Relaxed surfaces of NbTa2S6 (Cmcm)

Miller indices refer to the conventional cell with roughly a = 3.3 Å, b = 17.4 Å, c = 12.5 Å. A slab's termination, or an adsorbate's site, needn't be the most stable one. Unless it was free, the lattice is the bulk crystal's, which may come from another functional.

A (001) slab (4 Nb, 24 S and 8 Ta atoms), relaxed in r2SCAN:
36
Lattice="3.3419 0 0 0 17.3874 0 0 0 24.3873" pbc="T T F"
S 0 1.937 7.467
S 1.671 4.822 7.47
S 0 7.7 7.464
S 1.671 10.631 7.467
S 0 13.515 7.47
S 1.671 16.394 7.464
Ta 1.671 2.887 9.023
Ta 0 5.789 9.023
Nb 1.671 8.691 9.023
Ta 0 11.58 9.023
Ta 1.671 14.483 9.023
Nb 0 17.385 9.023
S 0 1.937 10.574
S 1.671 4.821 10.572
S 0 7.701 10.578
S 1.671 10.631 10.574
S 0 13.515 10.572
S 1.671 16.394 10.578
S 1.671 0.994 13.809
S 0 3.874 13.816
S 1.671 6.758 13.814
S 0 9.688 13.809
S 1.671 12.568 13.816
S 0 15.452 13.814
Nb 0 0.004 15.364
Ta 1.671 2.906 15.364
Ta 0 5.809 15.365
Nb 1.671 8.698 15.364
Ta 0 11.6 15.364
Ta 1.671 14.502 15.365
S 1.671 0.995 16.923
S 0 3.874 16.917
S 1.671 6.758 16.92
S 0 9.689 16.923
S 1.671 12.567 16.917
S 0 15.452 16.92

A (131) slab (16 Nb, 96 S and 32 Ta atoms), relaxed in r2SCAN:
144
Lattice="15.5028 0 0 4.6733 16.8986 0 0 0 25.9888" pbc="T T F"
S 12.768 0.289 6.683
S 10.981 2.983 6.699
S 7.354 8.738 6.683
S 5.567 11.432 6.699
S 9.191 5.881 6.87
S 19.279 14.33 6.87
S 3.826 2.438 7.762
S 2.028 5.248 7.773
S 15.715 8.075 7.767
S 13.914 10.887 7.762
S 12.116 13.697 7.773
S 10.3 16.524 7.767
Ta 10.45 4.548 8.291
Ta 8.521 7.591 8.29
Ta 5.035 12.997 8.291
Ta 18.609 16.041 8.29
Nb 12.216 1.848 8.395
Nb 6.802 10.297 8.395
Ta 5.088 1.237 9.44
Ta 3.263 4.085 9.44
Ta 15.176 9.686 9.44
Ta 13.351 12.534 9.441
S 0.154 0.069 9.54
S 12.024 5.725 9.517
Nb 16.979 6.899 9.495
S 10.243 8.518 9.54
S 6.609 14.174 9.516
Nb 11.564 15.348 9.494
S 13.871 2.897 9.613
S 8.456 11.346 9.613
S 7.457 0.817 10.075
S 5.644 3.603 10.115
S 3.87 6.411 10.1
S 17.545 9.266 10.075
S 15.732 12.053 10.115
S 13.958 14.861 10.1
S 9.376 4.031 10.271
S 7.605 6.83 10.28
S 3.961 12.48 10.271
S 17.693 15.279 10.28
S 11.219 1.191 10.365
S 5.804 9.64 10.365
S 3.136 1.995 10.841
S 1.324 4.78 10.838
S 14.987 7.627 10.818
S 13.224 10.445 10.841
S 11.412 13.229 10.838
S 9.572 16.076 10.818
Ta 13.635 0.757 10.924
Nb 11.815 3.594 10.932
Ta 8.22 9.206 10.924
Nb 6.4 12.043 10.932
Ta 10.026 6.404 10.967
Ta 4.612 14.853 10.967
Nb 6.62 0.176 12.38
S 15.285 1.807 12.413
Ta 4.795 3.047 12.441
S 13.468 4.657 12.414
Ta 2.935 5.928 12.388
S 11.694 7.484 12.354
Nb 16.708 8.625 12.381
S 9.87 10.256 12.413
Ta 14.883 11.497 12.441
S 8.053 13.106 12.414
Ta 13.023 14.377 12.388
S 6.28 15.933 12.354
S 7.144 2.56 12.847
S 17.232 11.01 12.847
S 5.314 5.402 12.855
S 3.578 8.229 12.889
S 15.402 13.852 12.855
S 13.667 16.679 12.889
S 12.722 0.164 13.134
S 10.892 3.006 13.142
S 9.043 5.786 13.1
S 7.307 8.613 13.134
S 5.477 11.455 13.142
S 19.131 14.235 13.1
Ta 13.241 2.519 13.548
Ta 7.826 10.968 13.547
S 4.568 0.909 13.575
S 2.751 3.759 13.576
Nb 11.416 5.39 13.608
S 16.43 6.531 13.635
Ta 9.686 8.088 13.6
S 14.656 9.359 13.575
S 12.839 12.208 13.576
Nb 6.001 13.839 13.608
S 11.015 14.98 13.635
Ta 19.774 16.537 13.6
Ta 2.595 7.611 15.022
Ta 12.683 16.06 15.022
Nb 6.221 1.972 15.056
S 14.9 3.571 15.148
Ta 4.401 4.809 15.065
Nb 16.309 10.422 15.056
S 9.485 12.02 15.148
Ta 14.489 13.258 15.065
S 1.209 0.786 15.151
S 13.137 6.388 15.171
S 11.297 9.236 15.151
S 7.722 14.837 15.17
S 6.817 4.375 15.624
S 16.905 12.824 15.624
S 8.66 1.535 15.718
S 5.016 7.185 15.709
S 3.245 9.985 15.718
S 15.105 15.635 15.709
S 12.392 1.963 15.874
S 10.579 4.749 15.914
S 8.751 7.604 15.889
S 6.977 10.412 15.874
S 5.164 13.198 15.914
S 18.839 16.053 15.889
S 4.165 2.669 16.376
S 2.379 5.497 16.449
S 14.253 11.119 16.376
S 12.466 13.947 16.449
Ta 14.773 1.481 16.548
Ta 12.948 4.329 16.549
Nb 11.145 7.117 16.494
S 16.1 8.29 16.472
Ta 9.358 9.931 16.548
Ta 7.533 12.778 16.549
Nb 5.73 15.566 16.494
S 10.686 16.739 16.472
Nb 5.82 3.718 17.593
Nb 15.908 12.168 17.594
Ta 7.586 1.018 17.698
Ta 4.1 6.424 17.699
Ta 17.674 9.468 17.698
Ta 14.188 14.873 17.699
S 0.505 0.318 18.216
S 14.209 3.128 18.227
S 12.409 5.941 18.222
S 10.593 8.768 18.216
S 8.795 11.577 18.227
S 6.994 14.39 18.222
S 3.43 8.134 19.119
S 13.518 16.584 19.119
S 7.055 2.583 19.289
S 5.268 5.277 19.306
S 17.143 11.033 19.29
S 15.356 13.727 19.306

A (001) slab (4 Nb, 24 S and 8 Ta atoms), relaxed in r2SCAN:
36
Lattice="3.3419 0 0 0 17.3874 0 0 0 24.3763" pbc="T T F"
S 1.671 0.997 7.458
S 0 3.875 7.463
S 1.671 6.761 7.46
S 0 9.691 7.458
S 1.671 12.569 7.463
S 0 15.454 7.46
Nb 0 0.006 9.017
Ta 1.671 2.908 9.017
Ta 0 5.809 9.016
Nb 1.671 8.7 9.017
Ta 0 11.602 9.017
Ta 1.671 14.503 9.016
S 1.671 0.997 10.572
S 0 3.876 10.566
S 1.671 6.76 10.567
S 0 9.691 10.572
S 1.671 12.57 10.566
S 0 15.453 10.567
S 0 1.934 13.809
S 1.671 4.817 13.81
S 0 7.697 13.804
S 1.671 10.628 13.809
S 0 13.511 13.81
S 1.671 16.39 13.804
Ta 1.671 2.884 15.36
Ta 0 5.786 15.359
Nb 1.671 8.687 15.36
Ta 0 11.578 15.36
Ta 1.671 14.479 15.359
Nb 0 17.381 15.36
S 0 1.933 16.916
S 1.671 4.819 16.913
S 0 7.696 16.919
S 1.671 10.627 16.916
S 0 13.512 16.913
S 1.671 16.39 16.919

A (011) slab (12 Nb, 72 S and 24 Ta atoms), relaxed in r2SCAN with the first 40 atoms held:
108
Lattice="3.3419 0 0 0 43.0933 0 0 0 29.9759" pbc="T T F"
S 1.671 12 12.255
S 1.671 33.547 12.255
S 1.671 17.063 12.585
S 1.671 38.61 12.585
S 1.671 5.513 13.15
S 1.671 27.06 13.15
Ta 1.671 7.975 13.281
Ta 0 18.759 13.266
Ta 1.671 29.522 13.281
Ta 0 40.306 13.266
S 0 21.23 13.384
S 0 42.777 13.384
S 0 9.671 13.966
S 0 31.218 13.966
S 0 14.694 14.31
S 0 36.24 14.31
S 0 3.153 14.887
S 0 24.7 14.887
Nb 0 5.632 14.996
Nb 1.671 16.417 14.98
Nb 0 27.178 14.996
Nb 1.671 37.964 14.98
S 1.671 18.895 15.089
S 1.671 40.442 15.089
S 1.671 7.355 15.666
S 1.671 28.902 15.666
S 1.671 12.377 16.01
S 1.671 33.924 16.01
S 1.671 0.818 16.592
S 1.671 22.365 16.592
Ta 1.671 3.289 16.71
Ta 0 14.074 16.695
Ta 1.671 24.836 16.71
Ta 0 35.62 16.695
S 0 16.535 16.826
S 0 38.082 16.826
S 0 4.985 17.391
S 0 26.532 17.391
S 0 10.048 17.721
S 0 31.595 17.721
S 0 5.731 7.142
S 0 27.272 7.135
S 1.671 16.013 7.337
S 1.671 37.56 7.338
S 0 2.572 7.46
S 0 24.113 7.456
S 0 12.438 7.936
S 0 33.985 7.936
Ta 1.671 4.314 8.146
Ta 1.671 25.856 8.141
Ta 0 14.717 8.293
Ta 0 36.265 8.294
S 1.671 0.192 9.18
S 1.671 21.736 9.179
S 1.671 10.12 9.747
S 1.671 31.667 9.747
Nb 0 1.893 9.877
Nb 1.671 12.585 9.864
Nb 0 23.438 9.875
Nb 1.671 34.132 9.864
S 0 4.393 10.013
S 0 25.938 10.007
S 0 14.383 10.571
S 0 35.93 10.571
S 0 19.399 10.872
S 0 40.946 10.872
S 0 7.869 11.462
Ta 0 10.37 11.531
S 0 29.415 11.462
Ta 0 31.917 11.531
Ta 1.671 21.094 11.566
Ta 1.671 42.641 11.566
S 1.671 2.012 11.704
S 1.671 23.558 11.702
S 0 20.037 18.272
S 0 41.584 18.274
Ta 0 0.955 18.41
Ta 1.671 11.679 18.445
Ta 0 22.501 18.41
Ta 1.671 33.225 18.445
S 1.671 14.18 18.514
S 1.671 35.727 18.514
S 1.671 2.649 19.104
S 1.671 24.196 19.104
S 1.671 7.666 19.405
S 1.671 29.212 19.405
S 1.671 17.656 19.963
S 1.671 39.204 19.969
Nb 0 9.463 20.112
Nb 1.671 20.156 20.099
Nb 0 31.01 20.112
Nb 1.671 41.704 20.101
S 0 11.928 20.229
S 0 33.475 20.229
S 0 0.312 20.797
S 0 21.857 20.796
Ta 1.671 7.331 21.682
Ta 1.671 28.877 21.682
Ta 0 17.735 21.83
Ta 0 39.286 21.835
S 1.671 9.611 22.04
S 1.671 31.157 22.04
S 1.671 19.477 22.516
S 1.671 41.029 22.52
S 0 6.036 22.639
S 0 27.582 22.638
S 1.671 16.317 22.834
S 1.671 37.87 22.841

A (061) slab (16 Nb, 96 S and 32 Ta atoms, net moment 4.7 μB), relaxed in r2SCAN with the first 44 atoms held:
144
Lattice="6.6839 0 0 -1.671 39.1588 0 0 0 26.0177" pbc="T T F"
Nb 1.671 7.379 10.899
Nb 5.013 7.379 10.899
Ta 0 20.434 10.894
Ta 3.342 20.434 10.894
Ta 0 0.528 12.298
Ta 3.342 0.528 12.298
Nb 1.671 13.583 12.293
Nb 5.013 13.583 12.293
Ta 0 26.637 12.288
Ta 3.342 26.637 12.288
S 1.671 5.437 12.443
S 5.013 5.437 12.443
S 0 18.489 12.409
S 3.342 18.489 12.409
S 1.671 31.54 12.435
S 5.013 31.54 12.435
S 0 11.842 12.916
S 3.342 11.842 12.916
S 1.671 24.91 12.886
S 5.013 24.91 12.886
S 0 37.957 12.893
S 3.342 37.957 12.893
S 1.671 8.461 13.131
S 5.013 8.461 13.131
S 0 21.53 13.101
S 3.342 21.53 13.101
S 1.671 34.574 13.125
S 5.013 34.574 13.125
S 1.671 1.831 13.583
S 5.013 1.831 13.583
S 0 14.882 13.608
S 3.342 14.882 13.608
S 1.671 27.935 13.575
S 5.013 27.935 13.575
Ta 0 6.735 13.73
Ta 3.342 6.735 13.73
Nb 1.671 19.789 13.725
Nb 5.013 19.789 13.725
Ta 0 32.844 13.72
Ta 3.342 32.844 13.72
Ta 0 12.938 15.124
Ta 3.342 12.938 15.124
Nb 1.671 25.993 15.118
Nb 5.013 25.993 15.118
S 1.67 33.998 6.651
S 1.671 8.35 6.765
S 5.013 8.346 6.764
S 0 21.387 6.751
S 3.342 21.389 6.754
S 5.011 34.937 6.876
S 0 1.627 7.71
S 3.342 1.625 7.71
S 1.67 14.699 7.7
S 5.012 14.699 7.7
S 0 27.736 7.702
S 3.342 27.737 7.702
Ta 0 7.979 8.328
Ta 3.342 7.979 8.328
Ta 1.67 21.031 8.313
Ta 5.014 21.031 8.313
Nb -0.003 34.097 8.289
Nb 3.342 34.098 8.29
Nb 1.67 1.216 9.403
Nb 5.013 1.216 9.403
Ta 0.002 14.284 9.393
Ta 3.344 14.284 9.393
Ta 1.672 27.328 9.395
Ta 5.014 27.328 9.395
S 0 6.015 9.546
S 3.342 6.015 9.546
S 1.671 19.075 9.567
S 5.012 19.075 9.567
S -0.027 32.152 9.6
S 3.367 32.152 9.6
S 1.672 12.519 10.011
S 5.014 12.519 10.011
S 0 25.566 10.027
S 3.342 25.566 10.027
S 1.67 38.61 10.051
S 5.013 38.61 10.051
S 0 9.196 10.289
S 3.342 9.196 10.289
S 1.671 22.231 10.299
S 5.013 22.231 10.299
S 0.026 35.251 10.325
S 3.314 35.251 10.327
S 1.672 15.564 10.749
S 5.013 15.565 10.748
S -0.001 2.496 10.775
S 3.342 2.495 10.775
S 0 28.609 10.755
S 3.342 28.609 10.755
Ta 1.671 33.466 10.953
Ta 5.012 33.476 10.956
Ta 0.001 39.065 15.065
Ta 3.343 39.055 15.062
S 0 30.876 15.243
S 3.343 30.875 15.242
S 0 4.763 15.263
S 3.342 4.763 15.264
S 1.671 17.807 15.269
S 5.013 17.807 15.269
S 1.671 11.14 15.719
S 5.013 11.14 15.719
S 0 24.176 15.728
S 3.342 24.176 15.729
S 1.645 37.28 15.694
S 5.042 37.28 15.692
S 0 7.805 15.99
S 3.342 7.806 15.99
S 1.671 20.853 16.006
S 5.013 20.853 16.006
S 0.001 33.92 15.967
S 3.342 33.92 15.967
S -0.025 1.221 16.417
S 3.37 1.221 16.417
S 1.671 14.296 16.451
S 5.013 14.296 16.451
S 0 27.357 16.472
S 3.342 27.356 16.472
Ta 1.671 6.043 16.622
Ta 5.013 6.043 16.622
Ta 0.001 19.088 16.625
Ta 3.343 19.088 16.625
Nb 1.672 32.154 16.615
Nb 5.013 32.154 16.615
Ta 1.671 12.341 17.704
Ta 5.013 12.341 17.704
Ta 0 25.392 17.69
Ta 3.342 25.392 17.69
Nb 1.673 38.435 17.729
Nb 5.015 38.434 17.728
S 0 5.636 18.316
S 3.342 5.636 18.316
S 1.67 18.672 18.317
S 5.012 18.673 18.317
S 0 31.746 18.308
S 3.342 31.744 18.308
S 3.344 37.595 19.141
S 0 11.981 19.264
S 3.342 11.984 19.265
S 1.671 25.024 19.254
S 5.013 25.024 19.254
S 0.002 38.533 19.368

A (043) slab (16 Nb, 96 S and 32 Ta atoms), relaxed in r2SCAN with the first 52 atoms held:
144
Lattice="3.3419 0 0 0 72.8842 0 0 0 26.5291" pbc="T T F"
Nb 1.671 17.338 10.979
Nb 0 53.78 10.979
Ta 1.671 25.917 11.505
Ta 0 62.359 11.505
S 0 32.75 11.553
S 1.671 69.192 11.553
S 1.671 23.453 11.736
S 0 59.895 11.736
S 0 0.546 11.757
S 1.671 36.988 11.757
S 0 27.691 11.94
S 1.671 64.133 11.94
Ta 1.671 34.525 11.988
Ta 0 70.967 11.988
Nb 0 6.662 12.514
Nb 1.671 43.104 12.514
S 1.671 13.483 12.567
S 0 49.925 12.567
S 0 4.193 12.756
S 0 17.715 12.789
S 1.671 40.635 12.756
S 1.671 54.157 12.789
S 1.671 8.463 12.935
S 0 44.905 12.935
Ta 0 15.259 13.006
Ta 1.671 51.701 13.006
Ta 0 23.851 13.523
Ta 1.671 60.293 13.523
S 1.671 30.647 13.594
S 0 67.089 13.594
S 0 21.395 13.74
S 1.671 57.837 13.74
S 0 34.917 13.773
S 1.671 71.359 13.773
S 1.671 25.627 13.962
Nb 0 32.448 14.015
S 0 62.069 13.962
Nb 1.671 68.89 14.015
Ta 1.671 4.585 14.541
Ta 0 41.027 14.541
S 0 11.419 14.589
S 1.671 47.861 14.589
S 1.671 2.122 14.772
S 1.671 15.657 14.793
S 0 38.564 14.772
S 0 52.099 14.793
S 0 6.36 14.976
Ta 1.671 13.194 15.024
S 1.671 42.802 14.976
Ta 0 49.636 15.024
Nb 1.671 21.772 15.55
Nb 0 58.214 15.55
S 3.341 30.917 6.487
S 1.67 67.355 6.483
S 1.672 3.559 6.748
S 0 39.999 6.746
S 1.671 0.458 7.519
S 1.67 11.649 7.478
S 0 36.899 7.519
S 3.341 48.09 7.477
S 1.67 27.47 7.613
Ta 1.67 29.78 7.623
S 3.341 63.909 7.613
Ta 3.341 66.219 7.621
S 1.671 20.741 7.727
S 0 57.185 7.729
Nb 0 2.294 7.941
Nb 1.67 38.734 7.94
S 1.671 17.66 8.491
S 3.342 54.103 8.492
S 3.341 8.201 8.649
Ta 3.341 10.52 8.614
S 1.67 44.643 8.649
Ta 1.67 46.962 8.614
Ta 0 19.482 8.924
Ta 1.67 55.925 8.925
Nb 3.341 27.914 9.493
S 1.671 34.823 9.52
Nb 1.67 64.355 9.493
S 0 71.265 9.52
S 1.671 2.619 9.789
S 0 25.458 9.758
S 0 39.06 9.788
S 1.671 61.9 9.758
S 1.671 29.792 9.927
S 3.342 66.233 9.925
Ta 1.671 0.149 9.981
Ta 0 36.59 9.982
Ta 1.67 8.655 10.503
S 0 15.552 10.545
Ta 3.341 45.097 10.503
S 1.671 51.994 10.545
S 1.671 6.217 10.749
S 0 42.659 10.749
S 1.671 19.83 10.76
S 0 56.272 10.761
S 3.341 10.512 10.929
S 1.67 46.954 10.929
S 3.341 28.597 15.598
S 1.669 65.04 15.599
S 1.671 19.28 15.769
S 1.67 32.891 15.781
S 3.341 55.722 15.768
S 3.341 69.335 15.78
S 0 23.558 15.984
Ta 1.669 30.453 16.025
S 1.671 60 15.984
Ta 3.339 66.896 16.025
Ta 0 2.52 16.548
Ta 1.671 38.962 16.548
S 1.671 9.317 16.601
S 0.001 45.76 16.602
S 3.341 0.05 16.742
S 1.67 36.492 16.741
S 3.342 13.651 16.771
S 1.671 50.094 16.771
S 1.671 4.287 17.009
Nb 3.341 11.195 17.036
S 0 40.729 17.009
Nb 1.671 47.639 17.036
Ta 3.341 19.628 17.605
Ta 1.669 56.069 17.604
Ta 3.34 28.586 17.913
S 3.34 30.906 17.88
Ta 1.667 65.031 17.914
S 1.668 67.351 17.88
S 1.67 21.45 18.038
S 3.341 57.891 18.038
Nb 1.669 0.376 18.59
Nb 3.34 36.818 18.589
S 1.67 18.368 18.802
S 3.341 54.809 18.801
Ta 1.671 9.328 18.905
S 1.671 11.638 18.915
Ta 0.001 45.773 18.906
S 0 48.083 18.916
S 3.341 2.211 19.011
S 1.669 27.456 19.047
S 1.67 38.653 19.011
S 3.338 63.903 19.05
S 1.671 35.553 19.782
S 0 71.995 19.783
S 0 8.19 20.041
S 1.672 44.636 20.043
